Ca2CoCuP2 (Pmmm)

This crystal was derived from Ca2CoCuN2 (Pmmm; itself a constructed crystal) by replacing N by P.

We optimised the atoms and lattice with plane-wave PBEsol in our DFT code, keeping the symmetry. We then ran MS-B86bl (VASP) on the result. For comparison we relaxed it with the machine-learned potential PET-OMat-S and r2SCAN (our DFT code).

Computing times, on virtual CPUs of a shared AMD EPYC server
Method | k-points | One run
PBEsol (our DFT code) | 6×6×4 | 97 s on 1 CPU
MS-B86bl (VASP) | 6×6×4 | not given
r2SCAN (our DFT code) | 6×6×4 | 2.3 min on 2 CPUs
HSE06 (our DFT code) | 6×6×4 | 81 s on 16 CPUs
PET-OMat-S | n/a | under 1 s on 1 CPU
PBEsol+DMFT (w2dynamics) | 8×8×4 | not given
One run is the wall time to compute the 12-atom cell from scratch, at fixed geometry with those k-points, plus any analysis of its bands, orbitals and charges, which differs between methods. DMFT's k-points and times are for primitive cells, which can have fewer atoms, and one run covers its bands and all the iterations of its loop.

A machine-learned potential finds that this structure, once disturbed, distorts and gains at least 108 meV per atom. The formation energy's elemental references include orthorhombic P. MS-B86bl is a meta-GGA “made simple”, meant for molecules on metals. The density of states is a broadened average over interpolated bands, and can be 20% or more from the value at the Fermi level itself. Bulk Ca2CoCuP2 was computed with one antiparallel order, which can lower its symmetry. At its relaxed geometry under PBEsol, the parallel order ends about 20 meV per magnetic atom higher, and no other order was tried.

Orthorhombic, Pmmm (No. 47), with a = 4.136 Å, b = 4.267 Å, c = 7.654 Å
P 1b (1/2, 0, 0), 1g (0, 1/2, 1/2)
Ca 2q (0, 0, 0.252)
Co 1h (1/2, 1/2, 1/2)
Cu 1f (1/2, 1/2, 0)

At 0 K, PBEsol finds it unstable, with imaginary vibration at the zone centre (down to 94i cm⁻¹).

Method | Formation energy (eV/atom) | Volume per atom (Å³) | Density of states within 0.4 eV of E_F (states/eV per atom)
PBEsol | −0.437 | 22.51 | 0.68
PET-OMat-S | −0.483 | 23.60 | n/a
MS-B86bl | n/a | n/a | 0.36
r2SCAN | −0.607 | 23.70 | 0.25

It has no band gap in PBEsol, and the states at the Fermi level are mainly Co d. Dynamical mean-field theory (PBEsol+DMFT in w2dynamics; U = 8.1 eV and J = 0.88 eV on Co d; a static U of 2 eV on P p) describes the paramagnet at 600 K. Such results depend on U and J, and some true Mott insulators stay metals. The paramagnet is a bad metal, in which d electrons of Co scatter too strongly to form quasiparticles, so it has no mass enhancement. It has unscreened d moments of up to 1.8 μB.